Relaxed structures: R-3m B13C2(01-12) on I4mm BaSrTi2O6(100) [perovskite (110)]

3 cells of B13C2(01-12) on 2 of BaSrTi2O6(100), with [2-1-10] along [010]; the film is strained by +2.0% and −1.2% in the plane and −0.6% along its normal. The learned potential PET-MAD placed the film on the substrate, for up to three pairs of terminations. DFT then relaxed up to 6 Å on each side of the interface, with the rest of the substrate held and the rest of the film rigid, and the same atoms of each slab alone.

The interface (117 B, 14 Ba, 18 C, 84 O, 14 Sr and 28 Ti atoms), relaxed in r2SCAN+rVV10:
275
Lattice="5.5771 0 0 0 15.8559 0 0 0 44.8" pbc="T T F"
O 1.207 2.054 7.224
O 4.337 5.779 7.223
O 1.207 9.982 7.224
O 4.337 13.707 7.223
Ba 5.574 7.88 8.146
Ba 5.574 15.808 8.146
O 2.77 7.865 8.268
O 2.77 15.793 8.268
Ti 2.512 1.963 8.384
O 2.804 3.895 8.383
Sr 5.548 3.917 8.395
Ti 3.041 5.895 8.392
Ti 2.512 9.891 8.384
O 2.804 11.822 8.383
Sr 5.548 11.845 8.395
Ti 3.041 13.823 8.392
O 4.341 1.905 9.598
O 1.213 5.858 9.578
O 4.341 9.833 9.598
O 1.213 13.786 9.578
O 1.497 1.866 9.873
O 4.062 5.955 9.879
O 1.497 9.794 9.873
O 4.062 13.883 9.879
Ti 5.515 1.982 11.108
Ba 2.774 3.931 11.149
O 5.566 3.871 11.105
Ti 0.052 5.98 11.106
O 0.016 7.843 11.116
Sr 2.796 7.917 11.141
Ti 5.515 9.91 11.108
O 5.566 11.799 11.105
Ba 2.774 11.859 11.149
Ti 0.052 13.908 11.106
O 0.016 15.771 11.116
Sr 2.796 15.845 11.141
O 1.398 1.908 12.511
O 4.179 1.908 12.511
O 1.391 5.872 12.518
O 4.186 5.872 12.518
O 1.398 9.836 12.511
O 4.179 9.836 12.511
O 1.391 13.8 12.518
O 4.186 13.8 12.518
Ti 2.788 1.984 13.909
O 2.788 3.88 13.909
Sr 0 3.954 13.909
Ti 2.788 5.948 13.909
O 2.788 7.844 13.909
Ba 0 7.895 13.909
Ti 2.788 9.912 13.909
O 2.788 11.808 13.909
Sr 0 11.882 13.909
Ti 2.788 13.876 13.909
Ba 0 15.823 13.909
O 2.788 15.772 13.909
O 1.398 1.908 15.307
O 4.179 1.908 15.307
O 1.391 5.872 15.3
O 4.186 5.872 15.3
O 1.398 9.836 15.307
O 4.179 9.836 15.307
O 1.391 13.8 15.3
O 4.186 13.8 15.3
Ti 0 1.984 16.698
O 0 3.88 16.698
Ba 2.788 3.931 16.698
Ti 0 5.948 16.698
O 0 7.844 16.698
Sr 2.788 7.918 16.698
Ti 0 9.912 16.698
O 0 11.808 16.698
Ba 2.788 11.859 16.698
Ti 0 13.876 16.698
O 0 15.772 16.698
Sr 2.788 15.846 16.698
O 1.398 1.908 18.088
O 4.179 1.908 18.088
O 1.391 5.872 18.096
O 4.186 5.872 18.096
O 1.398 9.836 18.088
O 4.179 9.836 18.088
O 1.391 13.8 18.096
O 4.186 13.8 18.096
Ti 2.788 1.984 19.486
O 2.788 3.88 19.486
Sr 0 3.954 19.486
Ti 2.788 5.948 19.486
O 2.788 7.844 19.486
Ba 0 7.895 19.486
Ti 2.788 9.912 19.486
O 2.788 11.808 19.486
Sr 0 11.882 19.486
Ti 2.788 13.876 19.486
Ba 0 15.823 19.486
O 2.788 15.772 19.486
O 4.271 9.855 20.765
O 4.234 1.93 20.914
O 4.203 5.852 20.928
O 1.389 13.839 20.863
O 4.178 13.882 20.929
O 1.492 1.897 20.981
O 1.425 5.85 20.955
O 1.477 9.813 20.971
Sr 2.849 7.818 22.052
Ti 5.575 9.981 22.188
O 0.002 11.854 22.185
Ba 2.785 11.992 22.157
Sr 2.751 15.813 22.229
Ti 5.453 1.923 22.332
Ti 5.542 5.91 22.293
O 0.059 7.794 22.331
O 0.053 15.82 22.32
O 0.016 3.842 22.369
Ba 2.763 3.835 22.369
Ti 5.565 13.914 22.36
O 3.968 9.84 23.286
O 4.228 1.848 23.73
O 1.509 13.994 23.651
O 4.171 5.876 23.761
O 4.252 13.875 23.779
O 1.297 5.659 23.878
O 0.965 10.005 23.881
O 1.545 1.876 24.2
O 2.643 7.964 24.472
Ti 2.705 9.831 24.548
O 2.823 11.775 24.753
Ti 2.657 6.118 24.963
Ba 5.485 7.953 25.144
Ti 2.703 13.52 25.11
Sr 0.005 3.83 25.185
Ba 5.569 15.625 25.315
Sr 5.32 11.605 25.423
Ti 2.786 1.652 25.559
O 3.142 4.504 25.856
O 2.778 15.576 25.963
O 3.67 9.797 26.064
O 1.22 13.199 26.288
O 4.499 2.018 26.359
O 1.789 6.779 26.49
B 3.021 4.14 27.255
B 3.293 9.17 27.272
B 2.97 14.903 27.289
B 3.792 13.294 27.371
B 2.119 2.611 27.486
B 3.896 2.574 27.548
B 2.374 7.604 27.5
B 2.046 13.302 27.457
B 4.144 7.631 27.708
C 0.379 9.942 27.793
C 0.242 15.396 28.024
C 0.168 4.943 28.055
B 5.35 6.428 28.13
B 1.737 9.217 28.149
B 4.458 14.697 28.236
B 4.456 4.117 28.324
B 1.539 4.175 28.261
B 4.625 9.267 28.367
B 1.569 14.743 28.388
B 3.038 12.098 28.547
B 0.317 11.133 28.583
B 0.276 0.813 28.652
B 3.009 1.574 28.742
B 3.127 10.258 28.7
B 3.021 5.06 28.801
B 3.123 6.753 28.847
B 3.032 15.695 28.84
B 4.453 13.089 29.074
B 4.449 2.543 29.227
B 1.574 2.566 29.195
B 1.674 7.714 29.171
B 1.58 13.084 29.158
B 4.551 7.777 29.372
C 0.229 12.292 29.493
C 0.228 1.846 29.648
C 0.319 7.008 29.628
B 2.156 9.297 29.942
B 2.094 4.091 30.002
B 3.923 4.076 30.022
B 2.184 14.61 30.027
B 3.968 14.613 29.989
B 3.972 9.352 30.058
B 3.011 2.517 30.234
B 3.049 13.028 30.157
B 3.065 7.757 30.286
B 0.261 1.006 31.04
B 0.285 6.262 31.014
B 0.26 11.58 30.997
B 1.182 10.014 31.235
B 4.941 15.29 31.242
B 1.167 4.729 31.262
B 4.922 4.728 31.252
B 4.94 10.018 31.259
B 1.16 15.3 31.261
C 3.048 1.707 31.62
C 3.059 12.281 31.591
C 3.051 6.973 31.658
B 1.703 0.967 32.059
B 4.406 0.959 32.056
B 4.406 6.244 32.056
B 1.703 6.252 32.059
B 1.703 11.537 32.059
B 4.406 11.529 32.056
B 3.063 2.834 32.512
B 0.273 3.726 32.455
B 3.063 8.12 32.512
B 0.273 9.011 32.455
B 3.063 13.405 32.512
B 0.273 14.296 32.455
B 0.257 1.948 32.578
B 0.257 7.233 32.578
B 0.257 12.518 32.578
B 1.699 4.72 32.983
B 4.404 4.706 32.98
B 1.699 10.005 32.983
B 4.404 9.991 32.98
B 1.699 15.29 32.983
B 4.404 15.277 32.98
C 3.051 3.967 33.405
C 3.051 9.253 33.405
C 3.051 14.538 33.405
B 1.166 0.95 33.78
B 4.937 0.943 33.779
B 1.166 6.235 33.78
B 4.937 6.229 33.779
B 1.166 11.52 33.78
B 4.937 11.514 33.779
B 0.263 4.677 33.995
B 0.263 9.962 33.995
B 0.263 15.248 33.995
B 3.049 3.192 34.809
B 3.049 8.477 34.809
B 3.049 13.762 34.809
B 2.16 1.613 35.033
B 3.941 1.612 35.031
B 2.16 6.898 35.033
B 3.941 6.897 35.031
B 2.16 12.183 35.033
B 3.941 12.182 35.031
C 0.261 3.864 35.375
C 0.261 9.149 35.375
C 0.261 14.435 35.375
B 1.592 3.152 35.79
B 4.506 3.154 35.793
B 1.592 8.438 35.79
B 4.506 8.439 35.793
B 1.592 13.723 35.79
B 4.506 13.725 35.793
B 3.049 0.602 36.265
B 3.049 4.183 36.322
B 3.049 5.887 36.265
B 3.049 9.468 36.322
B 3.049 11.172 36.265
B 3.049 14.753 36.322
B 0.261 4.883 36.397
B 0.261 10.168 36.397
B 0.261 15.453 36.397
B 1.585 1.59 36.764
B 4.513 1.592 36.77
B 1.585 6.875 36.764
B 4.513 6.877 36.77
B 1.585 12.16 36.764
B 4.513 12.162 36.77
C 0.261 0.877 36.986
C 0.261 6.163 36.986
C 0.261 11.448 36.986
B 2.241 3.069 37.391
B 3.855 3.07 37.394
B 2.241 8.355 37.391
B 3.855 8.355 37.394
B 2.241 13.64 37.391
B 3.855 13.641 37.394
B 3.048 1.677 37.63
B 3.048 6.963 37.63
B 3.048 12.248 37.63

The strained slab of R-3m B13C2(01-12) alone (117 B and 18 C atoms), relaxed in r2SCAN+rVV10:
135
Lattice="5.5771 0 0 0 15.8559 0 0 0 24" pbc="T T F"
B 3.028 14.56 6.817
B 3.014 4.157 6.915
B 3.198 9.173 6.879
B 2.196 2.793 7.099
B 3.799 2.77 7.097
B 4.054 7.729 7.078
B 2.377 7.792 7.115
B 2.239 13.18 7.066
B 3.829 13.19 7.068
C 0.347 10.026 7.423
C 0.243 15.354 7.49
C 0.179 5.094 7.558
B 5.319 6.542 7.615
B 1.676 9.306 7.681
B 1.577 14.657 7.686
B 4.479 14.671 7.685
B 4.474 4.212 7.832
B 1.522 4.283 7.785
B 4.592 9.359 7.803
B 3.003 1.589 8.142
B 0.303 11.296 8.065
B 3.046 12.064 8.146
B 0.238 0.771 8.16
B 3.102 10.327 8.202
B 3.019 15.685 8.197
B 3.024 5.132 8.345
B 3.054 6.791 8.31
B 1.532 2.607 8.695
B 4.465 2.586 8.697
B 1.598 7.746 8.67
B 1.578 13.058 8.665
B 4.494 13.064 8.662
B 4.543 7.821 8.825
C 0.217 1.84 9.117
C 0.265 7.032 9.114
C 0.245 12.337 9.091
B 2.115 14.667 9.447
B 3.942 14.673 9.448
B 2.102 4.117 9.514
B 3.907 4.103 9.526
B 2.144 9.338 9.468
B 3.938 9.384 9.506
B 3.005 2.533 9.694
B 3.035 13.06 9.674
B 3.025 7.798 9.75
B 0.236 1.034 10.537
B 0.247 6.28 10.517
B 0.241 11.597 10.53
B 1.148 10.043 10.736
B 1.149 15.327 10.729
B 4.908 15.324 10.729
B 1.143 4.754 10.761
B 4.906 4.754 10.754
B 4.92 10.041 10.754
C 3.025 1.736 11.098
C 3.03 7.013 11.13
C 3.03 12.313 11.094
B 4.379 0.988 11.549
B 4.379 6.273 11.549
B 4.379 11.558 11.549
B 1.677 0.996 11.552
B 1.677 6.281 11.552
B 1.677 11.566 11.552
B 0.246 3.754 11.948
B 0.246 9.04 11.948
B 0.246 14.325 11.948
B 3.037 2.863 12.004
B 3.037 8.148 12.004
B 3.037 13.434 12.004
B 0.23 1.976 12.07
B 0.23 7.262 12.07
B 0.23 12.547 12.07
B 1.673 4.749 12.476
B 4.378 4.735 12.473
B 1.673 10.034 12.476
B 4.378 10.02 12.473
B 1.673 15.319 12.476
B 4.378 15.306 12.473
C 3.025 3.996 12.898
C 3.025 9.282 12.898
C 3.025 14.567 12.898
B 1.139 0.978 13.273
B 4.911 0.972 13.272
B 1.139 6.264 13.273
B 4.911 6.258 13.272
B 1.139 11.549 13.273
B 4.911 11.543 13.272
B 0.237 4.706 13.488
B 0.237 9.991 13.488
B 0.237 15.277 13.488
B 3.022 3.221 14.301
B 3.022 8.506 14.301
B 3.022 13.791 14.301
B 2.134 1.642 14.525
B 3.915 1.64 14.523
B 2.134 6.927 14.525
B 3.915 6.926 14.523
B 2.134 12.212 14.525
B 3.915 12.211 14.523
C 0.234 3.893 14.868
C 0.234 9.178 14.868
C 0.234 14.463 14.868
B 1.566 3.181 15.282
B 4.479 3.183 15.285
B 1.566 8.467 15.282
B 4.479 8.468 15.285
B 1.566 13.752 15.282
B 4.479 13.754 15.285
B 3.023 0.63 15.757
B 3.023 4.212 15.814
B 3.023 5.916 15.757
B 3.023 9.497 15.814
B 3.023 11.201 15.757
B 3.023 14.782 15.814
B 0.234 4.912 15.889
B 0.234 10.197 15.889
B 0.234 15.482 15.889
B 1.559 1.619 16.257
B 4.487 1.62 16.263
B 1.559 6.904 16.257
B 4.487 6.906 16.263
B 1.559 12.189 16.257
B 4.487 12.191 16.263
C 0.235 0.906 16.479
C 0.235 6.192 16.479
C 0.235 11.477 16.479
B 2.215 3.098 16.884
B 3.829 3.099 16.887
B 2.215 8.384 16.884
B 3.829 8.384 16.887
B 2.215 13.669 16.884
B 3.829 13.67 16.887
B 3.022 1.706 17.123
B 3.022 6.992 17.123
B 3.022 12.277 17.123

The interface (117 B, 14 Ba, 18 C, 84 O, 14 Sr and 28 Ti atoms), relaxed in r2SCAN+rVV10:
275
Lattice="5.5771 0 0 0 15.8559 0 0 0 44.8" pbc="T T F"
O 1.207 2.054 7.108
O 4.337 5.779 7.107
O 1.207 9.982 7.108
O 4.337 13.707 7.107
Ba 5.574 7.88 8.03
Ba 5.574 15.808 8.03
O 2.77 7.865 8.152
O 2.77 15.793 8.152
Ti 2.512 1.963 8.268
O 2.804 3.895 8.267
Sr 5.548 3.917 8.279
Ti 3.041 5.895 8.276
Ti 2.512 9.891 8.268
O 2.804 11.822 8.267
Sr 5.548 11.845 8.279
Ti 3.041 13.823 8.276
O 4.341 1.905 9.483
O 1.213 5.858 9.462
O 4.341 9.833 9.483
O 1.213 13.786 9.462
O 1.497 1.866 9.757
O 4.062 5.955 9.763
O 1.497 9.794 9.757
O 4.062 13.883 9.763
Ti 5.515 1.982 10.992
Ba 2.774 3.931 11.034
O 5.566 3.871 10.989
Ti 0.052 5.98 10.99
O 0.016 7.843 11
Sr 2.796 7.917 11.025
Ti 5.515 9.91 10.992
O 5.566 11.799 10.989
Ba 2.774 11.859 11.034
Ti 0.052 13.908 10.99
O 0.016 15.771 11
Sr 2.796 15.845 11.025
O 1.398 1.908 12.395
O 4.179 1.908 12.395
O 1.391 5.872 12.403
O 4.186 5.872 12.403
O 1.398 9.836 12.395
O 4.179 9.836 12.395
O 1.391 13.8 12.403
O 4.186 13.8 12.403
Ti 2.788 1.984 13.793
O 2.788 3.88 13.793
Sr 0 3.954 13.793
Ti 2.788 5.948 13.793
O 2.788 7.844 13.793
Ba 0 7.895 13.793
Ti 2.788 9.912 13.793
O 2.788 11.808 13.793
Sr 0 11.882 13.793
Ti 2.788 13.876 13.793
Ba 0 15.823 13.793
O 2.788 15.772 13.793
O 1.398 1.908 15.191
O 4.179 1.908 15.191
O 1.391 5.872 15.184
O 4.186 5.872 15.184
O 1.398 9.836 15.191
O 4.179 9.836 15.191
O 1.391 13.8 15.184
O 4.186 13.8 15.184
Ti 0 1.984 16.582
O 0 3.88 16.582
Ba 2.788 3.931 16.582
Ti 0 5.948 16.582
O 0 7.844 16.582
Sr 2.788 7.918 16.582
Ti 0 9.912 16.582
O 0 11.808 16.582
Ba 2.788 11.859 16.582
Ti 0 13.876 16.582
O 0 15.772 16.582
Sr 2.788 15.846 16.582
O 1.398 1.908 17.973
O 4.179 1.908 17.973
O 1.391 5.872 17.98
O 4.186 5.872 17.98
O 1.398 9.836 17.973
O 4.179 9.836 17.973
O 1.391 13.8 17.98
O 4.186 13.8 17.98
Ti 2.788 1.984 19.37
O 2.788 3.88 19.37
Sr 0 3.954 19.37
Ti 2.788 5.948 19.37
O 2.788 7.844 19.37
Ba 0 7.895 19.37
Ti 2.788 9.912 19.37
O 2.788 11.808 19.37
Sr 0 11.882 19.37
Ti 2.788 13.876 19.37
Ba 0 15.823 19.37
O 2.788 15.772 19.37
O 4.215 9.831 20.736
O 1.341 13.816 20.712
O 4.219 1.933 20.823
O 1.386 5.886 20.818
O 1.435 9.797 20.825
O 1.466 1.907 20.886
O 4.162 5.894 20.877
O 4.135 13.876 20.862
Sr 2.791 0.033 22.08
Ti 5.534 1.964 22.139
Sr 2.795 7.917 22.103
Ti 5.548 9.873 22.137
O 0.013 11.835 22.107
Ba 2.797 11.819 22.058
Ti 0.013 13.837 22.103
O 0.043 3.894 22.168
Ba 2.807 3.887 22.24
Ti 0.036 5.903 22.156
O 0.022 15.847 22.233
O 0.021 7.82 22.269
O 1.599 13.901 23.337
O 4.098 9.812 23.436
O 1.255 9.925 23.65
O 4.361 2.058 23.706
O 1.408 5.757 23.655
O 4.253 5.75 23.832
O 4.526 13.706 23.768
O 1.627 2.106 24.069
Ti 2.839 13.853 24.626
O 3.067 15.77 24.611
O 2.784 7.86 24.801
Ti 2.75 10.014 24.82
O 2.752 11.908 24.77
Ti 2.775 6.041 24.883
Sr 0.086 11.827 24.942
Ba 0.167 0.014 24.973
Sr 0.063 3.854 24.986
Ba 5.555 7.996 25.099
Ti 3.091 1.758 25.201
O 2.909 3.962 25.664
O 4.24 10.183 26.05
O 1.798 14.01 26.168
O 4.792 2.011 26.419
O 1.085 5.953 26.461
B 1.684 9.838 26.944
B 3.18 4.546 26.966
B 3.431 9.76 27.089
B 2.335 0.646 27.237
B 2.503 6.079 27.242
B 1.606 14.931 27.196
B 1.317 4.861 27.306
B 3.452 15.446 27.375
B 2.008 11.216 27.565
B 5.006 2.383 27.818
B 0.381 3.855 28.198
B 4.196 3.925 28.199
B 0.611 9.158 28.22
B 5.19 12.962 28.244
B 4.327 14.376 28.208
B 5.253 7.709 28.28
B 4.34 9.099 28.304
B 0.495 14.428 28.313
C 2.285 1.656 28.524
C 2.476 6.881 28.603
C 2.354 12.178 28.65
B 0.92 2.347 28.933
B 3.657 2.377 28.974
B 1.138 7.612 29.077
B 3.787 7.611 29.108
B 1.039 12.932 29.122
B 3.717 12.888 29.069
B 5.097 1.364 29.419
B 5.128 4.864 29.444
B 2.348 0.539 29.452
B 2.406 5.754 29.534
B 5.226 10.13 29.465
B 5.143 15.456 29.453
B 5.214 6.603 29.567
B 2.439 11.063 29.612
B 5.17 11.886 29.56
B 0.973 3.839 29.923
B 3.689 3.876 29.93
B 1.086 9.141 29.974
B 3.792 9.127 30.002
B 3.706 14.44 29.97
B 1.02 14.474 30.002
C 2.376 15.231 30.334
C 2.323 4.595 30.362
C 2.439 9.866 30.379
B 0.449 2.314 30.705
B 4.22 2.34 30.715
B 0.538 7.623 30.787
B 4.304 7.612 30.805
B 0.493 12.931 30.805
B 4.247 12.92 30.786
B 5.135 3.897 30.959
B 5.215 9.168 30.987
B 5.144 14.478 30.976
B 2.377 0.085 31.783
B 2.377 5.371 31.783
B 2.377 10.656 31.783
B 1.481 1.641 32.025
B 3.268 1.662 32.023
B 1.481 6.926 32.025
B 3.268 6.947 32.023
B 1.481 12.212 32.025
B 3.268 12.233 32.023
C 5.162 4.691 32.387
C 5.162 9.976 32.387
C 5.162 15.261 32.387
B 0.936 0.144 32.816
B 3.811 0.136 32.819
B 0.936 5.43 32.816
B 3.811 5.422 32.819
B 0.936 10.715 32.816
B 3.811 10.707 32.819
B 2.38 2.663 33.215
B 2.38 7.948 33.215
B 2.38 13.234 33.215
B 5.171 3.554 33.272
B 2.364 4.441 33.337
B 5.171 8.84 33.272
B 2.364 9.726 33.337
B 5.171 14.125 33.272
B 2.364 15.012 33.337
B 0.95 1.667 33.735
B 3.8 1.666 33.734
B 0.95 6.952 33.735
B 3.8 6.951 33.734
B 0.95 12.238 33.735
B 3.8 12.237 33.734
C 5.164 2.389 34.125
C 5.164 7.675 34.125
C 5.164 12.96 34.125
B 1.491 0.162 34.528
B 3.257 0.158 34.526
B 1.491 5.447 34.528
B 3.257 5.443 34.526
B 1.491 10.732 34.528
B 3.257 10.729 34.526
B 2.375 1.702 34.799
B 2.375 6.987 34.799
B 2.375 12.272 34.799
B 5.161 3.26 35.473
B 5.161 8.545 35.473
B 5.161 13.831 35.473
B 0.467 4.759 35.722
B 4.28 4.756 35.723
B 0.467 10.044 35.722
B 4.28 10.042 35.723
B 0.467 15.329 35.722
B 4.28 15.327 35.723
C 2.373 2.506 36.247
C 2.373 7.791 36.247
C 2.373 13.076 36.247
B 0.987 3.232 36.53
B 3.757 3.232 36.527
B 0.987 8.517 36.53
B 3.757 8.517 36.527
B 0.987 13.802 36.53
B 3.757 13.803 36.527
B 5.162 0.511 36.935
B 5.161 2.216 36.86
B 5.162 5.797 36.935
B 5.161 7.502 36.86
B 5.162 11.082 36.935
B 5.161 12.787 36.86
B 2.369 1.405 37.215
B 2.369 6.691 37.215
B 2.369 11.976 37.215
B 1.014 4.826 37.371
B 3.736 4.83 37.374
B 1.014 10.112 37.371
B 3.736 10.115 37.374
B 1.014 15.397 37.371
B 3.736 15.401 37.374
C 2.374 0.058 37.769
C 2.374 5.343 37.769
C 2.374 10.629 37.769

The strained slab of R-3m B13C2(01-12) alone (117 B and 18 C atoms), relaxed in r2SCAN+rVV10:
135
Lattice="5.5771 0 0 0 15.8559 0 0 0 24" pbc="T T F"
B 3.173 4.606 6.673
B 3.173 9.892 6.673
B 3.173 15.177 6.673
B 2.714 0.781 6.945
B 1.707 4.218 6.923
B 2.714 6.066 6.945
B 1.707 9.504 6.922
B 2.714 11.352 6.945
B 1.707 14.789 6.922
B 4.223 3.802 7.75
B 4.223 9.088 7.75
B 4.223 14.373 7.749
B 5.096 2.35 7.758
B 0.403 3.79 7.772
B 5.096 7.635 7.758
B 0.403 9.075 7.772
B 5.096 12.921 7.758
B 0.403 14.36 7.772
C 2.3 1.6 8.084
C 2.3 6.886 8.084
C 2.3 12.171 8.084
B 2.332 0.117 8.561
B 0.976 2.259 8.601
B 3.652 2.276 8.593
B 2.332 5.402 8.562
B 0.976 7.545 8.601
B 3.652 7.562 8.593
B 2.332 10.687 8.561
B 0.976 12.83 8.601
B 3.652 12.847 8.593
B 5.116 4.782 8.993
B 5.116 10.067 8.993
B 5.116 15.352 8.993
B 5.102 1.241 9.064
B 5.102 6.527 9.064
B 5.102 11.812 9.064
B 0.969 3.782 9.521
B 3.668 3.801 9.493
B 0.969 9.068 9.521
B 3.669 9.086 9.493
B 0.969 14.353 9.521
B 3.669 14.372 9.493
C 2.316 4.573 9.822
C 2.316 9.859 9.821
C 2.316 15.144 9.822
B 0.439 2.249 10.301
B 4.194 2.259 10.291
B 0.439 7.535 10.301
B 4.195 7.544 10.291
B 0.439 12.82 10.301
B 4.195 12.829 10.291
B 5.104 3.804 10.49
B 5.105 9.089 10.49
B 5.105 14.375 10.49
B 2.319 0 11.276
B 2.319 5.285 11.276
B 2.319 10.571 11.276
B 1.423 1.556 11.518
B 3.21 1.577 11.516
B 1.423 6.841 11.518
B 3.21 6.862 11.516
B 1.423 12.126 11.518
B 3.21 12.147 11.516
C 5.105 4.605 11.88
C 5.105 9.891 11.88
C 5.105 15.176 11.88
B 0.878 0.059 12.309
B 3.753 0.051 12.312
B 0.878 5.345 12.309
B 3.753 5.337 12.312
B 0.878 10.63 12.309
B 3.753 10.622 12.312
B 2.322 2.578 12.709
B 2.322 7.863 12.709
B 2.322 13.149 12.709
B 5.113 3.469 12.765
B 2.307 4.356 12.831
B 5.113 8.754 12.765
B 2.307 9.641 12.831
B 5.113 14.04 12.765
B 2.307 14.927 12.831
B 0.892 1.582 13.229
B 3.743 1.581 13.228
B 0.892 6.867 13.229
B 3.743 6.866 13.228
B 0.892 12.153 13.229
B 3.743 12.152 13.228
C 5.106 2.304 13.619
C 5.106 7.589 13.619
C 5.106 12.875 13.619
B 1.433 0.076 14.021
B 3.199 0.073 14.019
B 1.433 5.362 14.021
B 3.199 5.358 14.019
B 1.433 10.647 14.021
B 3.199 10.643 14.019
B 2.317 1.616 14.292
B 2.317 6.902 14.292
B 2.317 12.187 14.292
B 5.104 3.175 14.966
B 5.104 8.46 14.966
B 5.104 13.745 14.966
B 0.409 4.673 15.215
B 4.223 4.671 15.217
B 0.409 9.959 15.215
B 4.223 9.957 15.217
B 0.409 15.244 15.215
B 4.223 15.242 15.217
C 2.315 2.42 15.74
C 2.315 7.706 15.74
C 2.315 12.991 15.74
B 0.93 3.146 16.024
B 3.699 3.147 16.021
B 0.93 8.432 16.024
B 3.699 8.432 16.021
B 0.93 13.717 16.024
B 3.699 13.717 16.021
B 5.105 0.426 16.429
B 5.103 2.131 16.354
B 5.105 5.711 16.429
B 5.103 7.417 16.354
B 5.105 10.997 16.429
B 5.103 12.702 16.354
B 2.311 1.32 16.708
B 2.311 6.606 16.708
B 2.311 11.891 16.708
B 0.956 4.741 16.865
B 3.678 4.745 16.867
B 0.956 10.026 16.865
B 3.678 10.03 16.867
B 0.956 15.312 16.865
B 3.678 15.315 16.867
C 2.316 5.258 17.262
C 2.316 10.544 17.262
C 2.316 15.829 17.262
